Relaxed point defects in CsIOF4 (Pnma)

Each is one defect in a periodic cell, named by the atoms that it adds and removes. Nearby atoms may have rearranged, and its site needn't be the most stable one. Unless it was free, the lattice is the bulk crystal's, which may come from another functional.

One interstitial H atom (Cs16F64HI16O16, charge +1), loosely relaxed in r2SCAN:
113
Lattice="-12.331 0 0 -6.1655 12.1135 0 0 0 -15.3986" pbc="T T T"
F -8.294 3.122 -14.124
F -2.106 3.191 -14.085
F -8.357 5.897 -14.051
F -8.292 9.137 -14.139
F -14.472 9.196 -14.14
F -8.304 11.915 -14.134
F -14.455 11.965 -14.135
F -14.33 5.956 -13.976
Cs -10.992 1.465 -13.881
Cs -4.843 1.468 -13.86
Cs -11.051 7.559 -13.883
O -6.089 10.538 -13.868
O -6.107 4.548 -13.811
Cs -4.804 7.542 -13.83
O -12.252 10.565 -13.846
O -12.181 4.488 -13.723
I -7.594 4.495 -12.89
I -7.572 10.525 -12.935
I -13.742 10.571 -12.928
I -13.682 4.488 -12.825
F -12.971 9.133 -11.752
F -6.787 11.953 -11.758
F -12.97 2.986 -11.705
F -6.788 3.071 -11.73
F -6.842 5.887 -11.65
F -6.762 9.132 -11.742
F -12.933 11.963 -11.727
F -12.809 5.767 -11.495
F -9.877 11.857 -11.475
F -3.722 3.102 -11.441
F -9.961 3.264 -11.397
F -3.681 5.934 -11.405
F -9.903 9.029 -11.412
F -16.01 9.211 -11.376
F -16.015 12.043 -11.423
F -9.991 5.878 -11.177
I -10.68 10.47 -10.262
I -4.462 4.52 -10.223
I -16.816 10.645 -10.228
I -10.745 4.525 -10.082
Cs -1.985 1.338 -9.444
Cs -7.833 1.453 -9.282
O -2.954 4.482 -9.333
Cs -14.157 7.588 -9.27
O -9.189 10.468 -9.342
O -15.341 10.664 -9.283
Cs -7.807 7.605 -9.234
O -9.325 4.335 -9.089
F -11.344 11.916 -9.083
F -17.562 12.054 -9.064
F -5.185 3.142 -9.002
F -5.13 5.918 -8.995
F -11.346 5.992 -8.964
F -11.428 9.145 -9.008
F -5.212 9.278 -8.996
F -11.786 3.129 -8.528
H -12.492 3.148 -7.633
F -13.186 3.139 -6.719
F -0.936 0.126 -6.474
F -7.139 0.171 -6.441
F -7.132 2.947 -6.401
F -13.201 6.186 -6.417
F -7.101 6.272 -6.366
F -13.287 8.951 -6.424
F -7.072 9.043 -6.4
O -3.083 1.6 -6.255
O -15.458 7.514 -6.162
Cs -16.658 10.593 -6.154
Cs -10.667 10.57 -6.181
O -9.344 1.568 -6.117
Cs -4.465 4.595 -6.133
O -9.286 7.675 -6.097
Cs -10.353 4.703 -5.979
I -1.626 1.523 -5.3
I -7.849 1.546 -5.205
I -13.983 7.546 -5.216
I -7.801 7.688 -5.168
F -2.302 0.147 -4.17
F -14.809 8.952 -4.05
F -8.638 0.12 -4.04
F -2.419 2.819 -4.029
F -8.62 2.95 -3.993
F -14.767 6.12 -4.046
F -8.601 6.292 -3.96
F -8.595 9.121 -4.026
F -11.8 0.24 -3.873
F -11.723 3.019 -3.768
F -5.513 0.151 -3.744
F -5.556 2.969 -3.678
F -11.692 6.206 -3.659
F -5.536 6.185 -3.687
F -11.725 9.034 -3.684
F -5.521 9.017 -3.671
I -10.975 1.573 -2.593
I -4.748 1.549 -2.516
I -10.912 7.641 -2.49
I -4.736 7.589 -2.496
O -12.481 1.571 -1.702
O -6.229 1.503 -1.586
Cs -7.495 4.58 -1.556
O -12.396 7.625 -1.56
O -6.223 7.585 -1.571
Cs -13.686 10.626 -1.602
Cs -13.652 4.596 -1.546
Cs -7.431 10.603 -1.539
F -10.306 0.139 -1.411
F -10.257 2.924 -1.357
F -3.978 0.157 -1.347
F -4.039 2.932 -1.304
F -4.003 6.21 -1.282
F -10.171 6.261 -1.286
F -16.351 8.981 -1.296
F -10.197 9.032 -1.29

One interstitial H atom (Cs16F64HI16O16, charge -1), loosely relaxed in r2SCAN:
113
Lattice="-12.331 0 0 -6.1655 12.1135 0 0 0 -15.3986" pbc="T T T"
F -14.472 9.213 -14.169
F -2.09 3.166 -14.111
F -14.353 5.938 -14.051
F -8.13 5.869 -14.063
F -8.014 9.152 -14.118
F -14.445 11.974 -14.104
F -8.139 11.958 -14.054
F -8.182 3.088 -14.049
O -12.236 10.572 -13.892
Cs -10.947 1.511 -13.843
Cs -4.764 1.464 -13.799
O -12.163 4.493 -13.768
Cs -10.904 7.499 -13.844
O -5.951 4.436 -13.702
Cs -4.7 7.511 -13.59
O -5.885 10.635 -13.636
I -13.663 4.503 -12.871
I -13.705 10.566 -12.94
I -7.467 4.467 -12.832
I -7.436 10.561 -12.835
F -12.892 9.128 -11.796
F -12.921 3.062 -11.69
F -12.87 5.894 -11.657
F -12.891 11.953 -11.746
F -6.741 3.044 -11.62
F -6.701 5.881 -11.628
F -6.705 9.142 -11.621
F -6.786 11.964 -11.567
F -9.782 9.145 -11.457
F -9.814 3.062 -11.387
F -9.778 5.896 -11.421
F -9.809 11.97 -11.445
F -3.63 3.06 -11.303
F -3.588 5.886 -11.286
F -15.922 9.172 -11.301
F -15.958 11.998 -11.321
I -10.581 10.545 -10.261
I -10.571 4.503 -10.209
I -4.423 4.474 -10.113
I -16.741 10.588 -10.121
O -9.073 4.489 -9.304
Cs -13.989 7.557 -9.291
O -9.089 10.562 -9.345
Cs -7.881 1.457 -9.225
Cs -1.693 1.498 -9.194
O -2.95 4.466 -9.169
Cs -7.886 7.53 -9.24
O -15.258 10.596 -9.195
F -11.267 9.131 -9.079
F -11.317 3.159 -8.971
F -11.244 5.929 -9.036
F -11.322 11.91 -9.043
F -5.182 3.094 -8.936
F -5.17 5.876 -8.939
F -5.154 9.201 -8.929
F -17.482 11.971 -8.935
F -12.932 6.362 -6.579
F -7.113 0.146 -6.461
F -7.43 9.037 -6.48
F -13.016 9.124 -6.468
F -7.192 2.896 -6.372
F -13.264 2.997 -6.364
F -7.404 6.245 -6.439
O -15.189 7.689 -6.406
F -0.978 0.213 -6.345
O -9.383 1.467 -6.186
O -3.17 1.633 -6.178
Cs -10.522 4.563 -6.071
Cs -10.474 10.656 -6.144
Cs -4.547 4.786 -5.946
O -9.575 7.594 -5.935
Cs -16.963 10.301 -5.855
I -13.789 7.669 -5.359
I -7.92 1.464 -5.226
I -1.73 1.631 -5.184
I -7.997 7.643 -5.165
F -5.397 7.327 -4.765
F -14.568 6.15 -4.361
F -8.742 0.041 -4.065
F -14.685 8.991 -4.15
F -2.585 0.215 -4.034
F -8.715 2.881 -4.04
F -2.581 2.998 -4.004
F -8.579 6.157 -3.919
F -8.756 9.054 -3.915
F -5.673 2.732 -3.762
F -11.842 0.29 -3.662
F -11.769 12.066 -3.695
F -11.751 3.069 -3.585
F -11.701 6.185 -3.584
F -11.725 9.017 -3.519
F -5.94 9.285 -3.358
F -4.82 5.424 -3.112
I -4.917 1.392 -2.502
I -10.959 1.633 -2.458
I -5.364 7.445 -2.518
I -10.882 7.573 -2.413
O -6.448 1.37 -1.653
Cs -14.478 4.941 -1.669
Cs -13.8 10.517 -1.651
Cs -7.364 4.422 -1.561
Cs -7.61 10.917 -1.614
O -12.396 1.651 -1.46
O -12.328 7.544 -1.421
F -10.231 0.161 -1.326
F -4.242 0.026 -1.239
F -4.28 2.781 -1.233
F -10.11 2.926 -1.23
F -10.062 6.21 -1.232
F -10.111 8.934 -1.19
O -5.759 8.666 -0.897
F -4.959 6.255 -0.804
H -6.525 8.276 -0.427

One interstitial H atom (Cs16F64HI16O16, atomic moments summing to 0.8 μB), loosely relaxed in r2SCAN:
113
Lattice="-12.331 0 0 -6.1655 12.1135 0 0 0 -15.3986" pbc="T T T"
F -8.313 3.248 -14.153
F -8.11 6.007 -14.165
F -8.284 9.2 -14.157
F -2.141 3.096 -14.077
F -14.476 5.873 -14.108
F -14.484 9.189 -14.148
F -14.44 11.954 -14.132
F -8.3 11.961 -14.137
O -12.264 4.493 -13.867
O -6.01 4.483 -13.86
O -12.247 10.539 -13.86
O -6.078 10.587 -13.878
Cs -10.928 1.528 -13.84
Cs -4.869 1.495 -13.825
Cs -10.899 7.47 -13.785
Cs -4.815 7.535 -13.844
I -13.726 4.494 -12.903
I -7.493 4.59 -12.929
I -13.73 10.55 -12.931
I -7.558 10.577 -12.941
F -6.591 5.952 -11.758
F -12.948 9.126 -11.752
F -6.749 9.171 -11.759
F -6.769 11.997 -11.762
F -12.912 3.084 -11.735
F -6.763 3.143 -11.714
F -12.896 5.896 -11.73
F -12.927 11.957 -11.742
F -9.424 5.988 -11.568
F -9.805 3.188 -11.469
F -9.866 11.925 -11.455
F -3.681 3.089 -11.382
F -3.626 5.917 -11.359
F -9.89 9.125 -11.394
F -15.998 9.171 -11.375
F -15.998 12.002 -11.405
I -10.628 4.548 -10.231
I -4.464 4.514 -10.198
I -10.678 10.543 -10.236
I -16.812 10.598 -10.223
Cs -1.898 1.381 -9.422
Cs -7.908 7.509 -9.366
Cs -7.899 1.523 -9.332
O -2.991 4.481 -9.251
Cs -14.069 7.524 -9.29
O -9.193 10.544 -9.307
O -15.346 10.609 -9.266
O -9.179 4.476 -9.193
F -17.566 12.006 -9.061
F -11.373 11.973 -9.055
F -5.226 3.133 -9.005
F -11.402 5.922 -9.001
F -5.185 5.907 -8.999
F -11.419 9.189 -9.011
F -5.237 9.232 -9.017
F -12.069 3.032 -8.119
H -12.659 3.14 -7.338
F -7.128 0.174 -6.452
F -0.875 0.367 -6.478
F -7.146 2.951 -6.387
F -13.211 6.215 -6.443
F -7.112 6.281 -6.43
F -13.291 8.974 -6.417
F -7.107 9.072 -6.415
F -13.435 3.247 -6.159
O -15.47 7.537 -6.164
Cs -16.707 10.618 -6.178
Cs -10.653 10.593 -6.171
O -9.348 1.541 -6.134
O -3.168 1.571 -6.095
Cs -4.458 4.576 -6.146
Cs -10.361 4.694 -6.112
O -9.309 7.677 -6.131
I -7.86 1.53 -5.213
I -13.99 7.559 -5.227
I -7.817 7.68 -5.215
I -1.707 1.548 -5.135
F -2.415 0.037 -4.105
F -8.641 0.093 -4.053
F -14.773 6.128 -4.058
F -8.645 2.933 -4.011
F -8.602 6.266 -4.02
F -14.807 8.96 -4.046
F -8.604 9.084 -4.032
F -11.755 0.148 -3.771
F -2.55 2.806 -3.842
F -5.564 0.101 -3.73
F -5.597 2.932 -3.657
F -11.714 2.966 -3.716
F -11.693 6.178 -3.706
F -5.547 6.184 -3.732
F -11.712 9.005 -3.698
F -5.522 9.018 -3.713
I -10.94 1.531 -2.553
I -4.812 1.5 -2.494
I -10.92 7.591 -2.51
I -4.75 7.586 -2.537
O -12.432 1.527 -1.632
O -6.304 1.456 -1.58
Cs -13.662 4.559 -1.553
Cs -7.484 4.564 -1.566
O -12.411 7.577 -1.591
O -6.239 7.591 -1.614
Cs -13.674 10.579 -1.587
Cs -7.476 10.6 -1.554
F -10.233 0.126 -1.352
F -4.052 0.116 -1.302
F -10.219 2.904 -1.336
F -4.125 2.885 -1.269
F -10.196 6.195 -1.313
F -4.039 6.188 -1.333
F -16.355 8.958 -1.317
F -10.205 8.968 -1.287

Ba in place of one Cs atom (BaCs15F64I16O16, charge +1), loosely relaxed in r2SCAN:
112
Lattice="-12.331 0 0 -6.1655 12.1135 0 0 0 -15.3986" pbc="T T T"
F -14.224 5.724 -14.196
F -8.4 12 -14.194
F -2.104 2.978 -14.101
F -8.409 5.847 -14.085
F -14.597 9.296 -14.093
F -7.997 9.298 -14.146
F -8.532 0.002 -13.965
Cs -4.9 1.511 -13.86
F -8.504 3.036 -13.936
O -6.23 4.413 -13.906
Cs -11 7.564 -13.877
Cs -4.841 7.569 -13.881
O -12.421 10.736 -13.926
O -6.005 10.998 -13.863
O -12.128 4.162 -13.835
Ba -10.87 1.522 -13.704
I -7.496 10.771 -12.955
I -13.634 4.339 -12.937
I -7.634 4.503 -12.866
I -13.824 10.652 -12.884
F -12.779 5.794 -11.851
F -0.644 0.145 -11.78
F -6.759 5.96 -11.827
F -12.949 9.207 -11.832
F -6.596 9.382 -11.825
F -12.89 2.918 -11.719
F -6.771 3.159 -11.656
F -12.963 12.003 -11.684
F -9.81 9.234 -11.55
F -10.016 0.031 -11.512
F -9.982 3.013 -11.499
F -3.617 3.105 -11.463
F -3.637 5.916 -11.531
F -9.862 5.904 -11.407
F -16.034 9.258 -11.429
F -9.845 12.046 -11.447
I -4.389 4.531 -10.286
I -10.588 10.589 -10.288
I -10.653 4.488 -10.224
I -16.822 10.656 -10.229
O -9.126 4.408 -9.378
O -2.881 4.575 -9.397
O -9.078 10.574 -9.402
O -15.282 10.76 -9.408
Cs -14.052 7.585 -9.325
Cs -7.881 7.564 -9.323
Cs -7.799 1.52 -9.193
Cs -1.788 1.504 -9.179
F -5.119 5.927 -9.089
F -11.27 9.146 -9.126
F -5.058 3.144 -9.045
F -11.405 3.166 -8.973
F -11.285 5.901 -9.028
F -5.071 9.217 -9.041
F -11.3 11.922 -9.01
F -17.588 11.942 -8.943
F -13.319 6.188 -6.472
F -7.138 6.206 -6.467
F -13.291 8.957 -6.47
F -7.128 8.976 -6.463
F -7.238 0.133 -6.31
F -0.894 0.104 -6.272
F -13.19 2.876 -6.287
F -7.21 2.901 -6.32
O -15.518 7.598 -6.219
O -9.349 7.597 -6.222
O -9.438 1.538 -6.051
O -3.098 1.518 -6.138
Cs -10.591 4.549 -6.107
Cs -4.471 4.541 -6.142
Cs -16.753 10.619 -6.093
Cs -10.64 10.61 -6.14
I -14.047 7.577 -5.267
I -7.88 7.594 -5.266
I -7.963 1.529 -5.106
I -1.67 1.507 -5.123
F -14.868 6.168 -4.101
F -8.689 6.179 -4.093
F -14.84 8.989 -4.082
F -8.69 9 -4.09
F -2.546 0.112 -3.981
F -2.516 2.931 -3.996
F -8.775 0.129 -3.916
F -8.752 2.948 -3.929
F -5.647 0.123 -3.707
F -5.6 2.957 -3.677
F -11.781 6.15 -3.724
F -5.613 6.208 -3.707
F -11.755 8.973 -3.683
F -5.596 9.036 -3.692
F -11.81 0.145 -3.224
F -11.763 2.903 -3.231
I -4.849 1.514 -2.502
I -10.969 7.535 -2.528
I -4.801 7.615 -2.53
I -10.886 1.509 -2.124
O -6.344 1.537 -1.59
Cs -13.784 4.574 -1.627
Cs -7.498 4.594 -1.59
O -12.445 7.538 -1.585
O -6.273 7.618 -1.579
Cs -13.659 10.565 -1.593
Cs -7.629 10.563 -1.607
F -10.249 6.119 -1.354
F -4.17 0.088 -1.315
F -4.093 2.865 -1.267
F -4.067 6.221 -1.325
F -10.211 8.885 -1.289
F -16.379 8.99 -1.33
O -12.252 1.544 -1.016
F -10.101 0.119 -0.942
F -10.017 2.825 -0.905

Ba in place of one Cs atom (BaCs15F64I16O16, charge -1), loosely relaxed in r2SCAN:
112
Lattice="-12.331 0 0 -6.1655 12.1135 0 0 0 -15.3986" pbc="T T T"
F -1.521 2.475 -14.4
F -2.895 5.016 -14.344
F -8.401 11.681 -14.321
F -8.657 3.271 -14.083
F -8.353 5.988 -14.06
F -14.485 9.26 -14.076
O -6.069 10.459 -14.057
F -14.461 12.03 -14.09
O -6.265 4.435 -13.997
F -8.252 9.026 -13.985
Cs -4.239 1.904 -13.857
O -12.322 4.894 -13.889
Cs -4.797 7.483 -13.877
O -12.244 10.632 -13.893
Cs -10.946 7.641 -13.767
Ba -11.559 2.22 -13.596
I -7.478 10.545 -13.022
I -7.642 4.542 -12.918
I -13.808 5.304 -12.88
I -13.691 10.667 -12.911
F -0.446 0.042 -12.138
F -6.766 3.145 -11.775
F -6.689 5.948 -11.842
F -6.607 9.235 -11.759
F -12.852 12.062 -11.756
F -12.859 9.269 -11.712
F -9.729 3.137 -11.491
F -9.809 5.925 -11.39
F -9.745 9.274 -11.386
F -9.684 12.088 -11.426
F -12.329 3.011 -11.341
F -12.638 5.937 -11.285
F -15.944 9.193 -11.344
F -15.948 12.02 -11.332
F -3.717 6.048 -11.241
F -3.746 3.148 -11.132
I -10.586 4.477 -10.176
I -16.793 10.594 -10.203
I -10.536 10.723 -10.243
I -4.558 4.622 -10.085
Cs -1.589 1.691 -9.362
Cs -7.897 1.523 -9.319
O -9.03 4.457 -9.348
Cs -7.993 7.556 -9.338
O -9.077 10.696 -9.275
Cs -13.943 7.617 -9.224
O -15.364 10.589 -9.19
F -5.103 0.018 -9.07
O -3.134 4.657 -9.068
F -5.261 9.208 -9.048
F -11.321 9.363 -9.03
F -17.584 11.968 -9.021
F -5.369 3.279 -8.887
F -11.17 5.9 -8.897
F -5.37 6.017 -8.937
F -11.21 3.157 -8.815
F -7.199 0.14 -6.442
F -0.923 0.15 -6.372
F -7.26 2.913 -6.371
F -13.294 6.164 -6.369
F -7.199 6.177 -6.433
F -13.256 8.93 -6.36
F -7.18 8.95 -6.446
F -13.273 2.932 -6.332
O -9.396 7.574 -6.159
Cs -16.785 10.58 -6.155
Cs -10.598 10.615 -6.181
O -9.433 1.475 -6.085
O -3.152 1.524 -6.144
Cs -10.576 4.516 -6.106
Cs -4.461 4.547 -6.125
O -15.498 7.576 -6.128
I -7.931 1.486 -5.187
I -1.691 1.521 -5.179
I -14.031 7.547 -5.171
I -7.91 7.569 -5.235
F -8.701 8.985 -4.056
F -8.68 0.044 -4.01
F -2.507 0.083 -4.035
F -8.71 2.875 -3.964
F -2.527 2.904 -3.996
F -14.86 6.132 -4.03
F -8.697 6.157 -4.045
F -14.835 8.963 -3.998
F -5.586 0.059 -3.796
F -5.629 2.905 -3.828
F -5.636 6.147 -3.753
F -11.768 6.126 -3.683
F -11.754 8.957 -3.666
F -5.605 8.981 -3.743
F -11.705 0.076 -3.599
F -11.769 2.857 -3.491
I -4.87 1.506 -2.6
I -4.817 7.545 -2.565
I -10.981 7.523 -2.489
I -10.921 1.432 -2.359
O -6.4 1.49 -1.754
Cs -7.547 4.518 -1.553
O -12.465 7.532 -1.564
O -6.302 7.565 -1.636
Cs -7.562 10.555 -1.638
Cs -13.655 10.575 -1.53
F -4.165 0.159 -1.351
O -12.383 1.353 -1.4
F -4.237 2.942 -1.41
Cs -13.739 4.355 -1.413
F -4.126 6.138 -1.392
F -10.252 6.121 -1.309
F -16.382 8.889 -1.341
F -10.233 8.902 -1.276
F -10.146 0.013 -1.243
F -10.242 2.793 -1.069

Ba in place of one Cs atom (BaCs15F64I16O16, atomic moments summing to 0.8 μB), loosely relaxed in r2SCAN:
112
Lattice="-12.331 0 0 -6.1655 12.1135 0 0 0 -15.3986" pbc="T T T"
F -14.131 5.755 -14.23
F -8.021 9.327 -14.158
F -2.134 3.013 -14.122
F -8.369 5.845 -14.113
F -14.509 9.328 -14.068
F -8.322 12.063 -14.104
F -8.383 3.05 -13.997
F -8.237 0.038 -13.882
Ba -10.741 1.434 -13.938
O -6.155 4.472 -13.867
Cs -10.974 7.575 -13.874
Cs -4.799 7.574 -13.88
Cs -4.874 1.503 -13.839
O -12.11 4.105 -13.815
O -12.252 10.633 -13.795
O -5.979 10.949 -13.795
I -13.621 4.347 -12.95
I -7.597 4.512 -12.876
I -7.483 10.745 -12.907
I -13.698 10.622 -12.812
F -12.754 5.79 -11.856
F -6.771 5.968 -11.788
F -6.619 9.312 -11.806
F -0.628 0.044 -11.66
F -6.757 3.146 -11.674
F -12.913 9.131 -11.738
F -12.974 2.974 -11.645
F -9.937 3.015 -11.568
F -12.843 11.955 -11.588
F -16.102 12.086 -11.592
F -9.865 5.895 -11.471
F -3.62 5.94 -11.497
F -16.039 9.216 -11.468
F -9.774 9.191 -11.465
F -3.666 3.126 -11.431
F -9.802 12.013 -11.38
I -10.602 4.454 -10.279
I -4.413 4.567 -10.264
I -16.761 10.658 -10.278
I -10.546 10.563 -10.215
O -9.047 4.405 -9.482
O -15.198 10.712 -9.496
O -2.917 4.574 -9.357
Cs -7.878 7.538 -9.286
Cs -14.019 7.562 -9.299
O -9.038 10.547 -9.326
Cs -7.806 1.516 -9.202
Cs -1.767 1.508 -9.167
F -5.118 5.981 -9.072
F -11.289 3.108 -9.015
F -5.131 3.204 -9.026
F -11.231 5.845 -9.045
F -11.243 9.143 -9.03
F -5.049 9.281 -9.026
F -11.247 11.92 -8.96
F -17.423 12.019 -9.016
F -13.335 6.251 -6.455
F -7.124 0.144 -6.361
F -0.981 0.185 -6.365
F -7.13 2.905 -6.356
F -13.464 2.955 -6.432
F -7.167 6.155 -6.446
F -7.145 8.912 -6.433
F -13.319 9.013 -6.447
O -9.35 1.524 -6.18
O -9.381 7.55 -6.2
O -15.545 7.645 -6.216
O -3.261 1.483 -6.118
Cs -4.464 4.535 -6.137
Cs -10.608 10.63 -6.073
Cs -10.779 4.456 -6.012
Cs -16.892 10.681 -6.046
I -14.083 7.634 -5.253
I -7.913 1.52 -5.179
I -1.787 1.574 -5.167
I -7.918 7.533 -5.239
F -8.746 6.134 -4.067
F -14.899 6.208 -4.103
F -14.9 9.027 -4.068
F -8.708 8.96 -4.072
F -8.756 0.104 -4.046
F -8.766 2.914 -4.012
F -2.687 2.967 -4.037
F -2.571 0.156 -3.94
F -12.207 2.89 -3.859
F -5.647 6.133 -3.686
F -11.84 6.236 -3.668
F -5.648 8.966 -3.653
F -5.675 0.103 -3.618
F -11.877 0.272 -3.551
F -5.675 2.926 -3.625
F -11.792 9.047 -3.642
I -4.85 1.516 -2.458
I -4.831 7.534 -2.508
I -10.993 7.621 -2.488
I -10.968 1.599 -2.318
Cs -13.706 4.494 -1.714
Cs -7.586 4.525 -1.578
Cs -7.495 10.681 -1.615
O -6.311 1.522 -1.491
O -6.292 7.518 -1.543
O -12.445 7.643 -1.512
Cs -13.886 10.698 -1.53
F -4.096 0.138 -1.257
F -4.091 2.904 -1.272
F -4.062 6.146 -1.33
F -10.268 6.184 -1.329
F -16.409 8.898 -1.294
F -10.174 8.953 -1.277
O -12.387 1.59 -1.227
F -10.021 2.754 -0.893
F -10.163 0.073 -0.59

Ba in place of one Cs atom (BaCs15F64I16O16, charge +1), loosely relaxed in HSE06:
112
Lattice="-12.331 0 0 -6.1655 12.1135 0 0 0 -15.3986" pbc="T T T"
F -14.224 5.741 -14.183
F -8.391 11.998 -14.191
F -2.117 3.02 -14.101
F -8.432 5.838 -14.08
F -14.602 9.305 -14.083
F -8.015 9.317 -14.15
F -14.695 12.108 -13.956
Cs -4.884 1.513 -13.86
F -8.528 3.046 -13.93
O -6.268 4.41 -13.934
Cs -10.996 7.573 -13.875
Cs -4.825 7.559 -13.881
O -12.439 10.735 -13.948
O -6.017 10.985 -13.881
O -12.147 4.182 -13.842
Ba -10.876 1.521 -13.692
I -7.496 10.77 -12.971
I -13.638 4.359 -12.944
I -7.65 4.501 -12.884
I -13.822 10.653 -12.899
F -12.79 5.795 -11.869
F -6.771 5.938 -11.857
F -12.946 9.222 -11.863
F -6.595 9.392 -11.861
F -0.643 0.126 -11.805
F -12.915 2.948 -11.736
F -6.791 3.166 -11.694
F -12.965 11.994 -11.715
F -10.008 0.015 -11.479
F -9.987 3.027 -11.462
F -3.642 5.914 -11.485
F -9.81 9.243 -11.505
F -3.642 3.125 -11.42
F -9.873 5.897 -11.375
F -16.041 9.27 -11.388
F -9.857 12.022 -11.404
I -4.402 4.543 -10.26
I -10.596 10.58 -10.261
I -10.655 4.492 -10.209
I -16.821 10.662 -10.211
O -9.136 4.414 -9.367
O -2.91 4.572 -9.365
O -9.105 10.568 -9.363
O -15.295 10.755 -9.382
Cs -14.037 7.578 -9.328
Cs -7.867 7.566 -9.322
Cs -7.794 1.522 -9.191
Cs -1.773 1.503 -9.172
F -5.118 5.936 -9.082
F -11.278 9.149 -9.11
F -11.398 3.184 -8.965
F -5.084 3.171 -9.035
F -11.278 5.891 -9.022
F -5.081 9.243 -9.036
F -11.315 11.909 -9.009
F -17.572 11.947 -8.942
F -13.316 6.183 -6.477
F -7.128 6.212 -6.471
F -13.29 8.934 -6.478
F -7.127 8.959 -6.469
F -7.229 0.147 -6.31
F -0.896 0.113 -6.28
F -13.188 2.862 -6.296
F -7.212 2.894 -6.32
O -15.506 7.584 -6.243
O -9.33 7.583 -6.243
O -9.421 1.534 -6.066
O -3.086 1.517 -6.149
Cs -10.606 4.542 -6.1
Cs -4.478 4.541 -6.141
Cs -16.762 10.618 -6.096
Cs -10.649 10.606 -6.141
I -14.046 7.565 -5.295
I -7.875 7.586 -5.288
I -7.958 1.529 -5.123
I -1.666 1.507 -5.144
F -14.857 6.172 -4.136
F -8.677 6.188 -4.126
F -14.832 8.966 -4.123
F -8.684 8.979 -4.127
F -8.768 0.142 -3.954
F -2.522 0.128 -4.005
F -8.751 2.93 -3.96
F -2.495 2.914 -4.02
F -5.635 0.13 -3.691
F -5.595 2.935 -3.664
F -11.77 6.159 -3.695
F -5.596 6.231 -3.687
F -11.746 8.949 -3.662
F -5.582 9.026 -3.675
F -11.795 0.161 -3.202
F -11.755 2.888 -3.203
I -4.846 1.508 -2.5
I -10.962 7.531 -2.515
I -4.791 7.621 -2.522
I -10.878 1.508 -2.109
O -6.33 1.527 -1.591
Cs -13.796 4.574 -1.625
Cs -7.498 4.598 -1.592
O -12.422 7.537 -1.569
O -6.251 7.62 -1.572
Cs -13.666 10.554 -1.593
Cs -7.64 10.554 -1.616
F -10.242 6.128 -1.354
F -4.167 0.093 -1.328
F -4.097 2.849 -1.279
F -4.06 6.242 -1.327
F -10.207 8.873 -1.293
F -16.375 8.987 -1.336
O -12.237 1.536 -1.013
F -10.087 0.133 -0.945
F -10.015 2.818 -0.906

Ba in place of one Cs atom (BaCs15F64I16O16, atomic moments summing to 0.8 μB), loosely relaxed in HSE06:
112
Lattice="-12.331 0 0 -6.1655 12.1135 0 0 0 -15.3986" pbc="T T T"
F -14.126 5.76 -14.246
F -8.04 9.33 -14.151
F -2.127 3.032 -14.14
F -8.378 5.848 -14.102
F -14.493 9.319 -14.056
F -8.307 12.053 -14.09
Ba -10.744 1.411 -13.954
F -8.386 3.06 -13.985
F -8.226 0.009 -13.866
O -6.178 4.479 -13.897
Cs -10.967 7.584 -13.871
Cs -4.786 7.574 -13.878
Cs -4.855 1.503 -13.835
O -12.117 4.123 -13.844
O -12.254 10.617 -13.791
O -5.997 10.914 -13.794
I -13.618 4.358 -12.984
I -7.6 4.517 -12.895
I -7.493 10.731 -12.911
I -13.693 10.608 -12.815
F -12.763 5.784 -11.898
F -6.77 5.962 -11.825
F -6.64 9.314 -11.814
F -0.637 0.019 -11.686
F -12.98 2.987 -11.702
F -6.757 3.166 -11.712
F -12.908 9.134 -11.743
F -12.846 11.935 -11.614
F -16.114 12.079 -11.568
F -9.94 3.022 -11.527
F -3.616 5.941 -11.462
F -3.674 3.148 -11.401
F -9.881 5.884 -11.423
F -16.051 9.22 -11.422
F -9.789 9.191 -11.426
F -9.836 11.984 -11.352
I -10.612 4.447 -10.259
I -4.417 4.579 -10.254
I -16.772 10.664 -10.268
I -10.573 10.549 -10.2
O -15.223 10.726 -9.48
O -9.073 4.403 -9.449
O -2.938 4.576 -9.337
Cs -7.876 7.538 -9.303
Cs -14.014 7.558 -9.309
O -9.078 10.547 -9.307
Cs -7.806 1.518 -9.208
Cs -1.76 1.506 -9.182
F -5.113 5.993 -9.081
F -11.294 3.103 -9.015
F -5.15 3.231 -9.035
F -11.243 5.821 -9.036
F -11.254 9.135 -9.024
F -5.053 9.304 -9.026
F -11.284 11.894 -8.966
F -17.442 12.014 -9.023
F -7.18 6.146 -6.461
F -13.324 6.27 -6.475
F -7.142 8.894 -6.458
F -13.324 9.017 -6.466
F -7.116 0.151 -6.366
F -0.963 0.222 -6.359
F -7.118 2.901 -6.352
F -13.469 2.975 -6.414
O -15.526 7.642 -6.262
O -9.318 1.524 -6.217
O -9.366 7.546 -6.234
O -3.231 1.49 -6.136
Cs -4.485 4.542 -6.138
Cs -10.622 10.629 -6.069
Cs -16.903 10.688 -6.05
Cs -10.791 4.446 -5.986
I -7.914 7.527 -5.274
I -14.081 7.641 -5.289
I -7.905 1.518 -5.197
I -1.777 1.593 -5.174
F -14.896 6.232 -4.154
F -8.757 0.12 -4.083
F -2.683 2.967 -4.073
F -8.732 6.146 -4.11
F -8.695 8.943 -4.121
F -14.899 9.023 -4.125
F -2.546 0.181 -3.977
F -8.76 2.888 -4.045
F -12.177 2.928 -3.788
F -5.64 6.137 -3.661
F -5.667 0.118 -3.58
F -5.668 2.913 -3.58
F -11.832 6.281 -3.639
F -5.638 8.935 -3.636
F -11.784 9.048 -3.599
F -11.869 0.275 -3.494
I -4.823 7.524 -2.497
I -10.982 7.635 -2.465
I -4.845 1.513 -2.432
I -10.964 1.581 -2.287
Cs -13.706 4.502 -1.728
Cs -7.598 4.527 -1.583
Cs -7.517 10.653 -1.618
O -6.291 1.518 -1.459
O -6.267 7.519 -1.525
O -12.414 7.648 -1.475
Cs -13.897 10.694 -1.528
F -4.095 0.137 -1.255
F -4.084 2.889 -1.261
F -4.06 6.147 -1.332
F -10.25 6.207 -1.33
F -16.395 8.88 -1.306
F -10.165 8.96 -1.267
O -12.363 1.573 -1.185
F -10.025 2.755 -0.902
F -10.145 0.043 -0.552
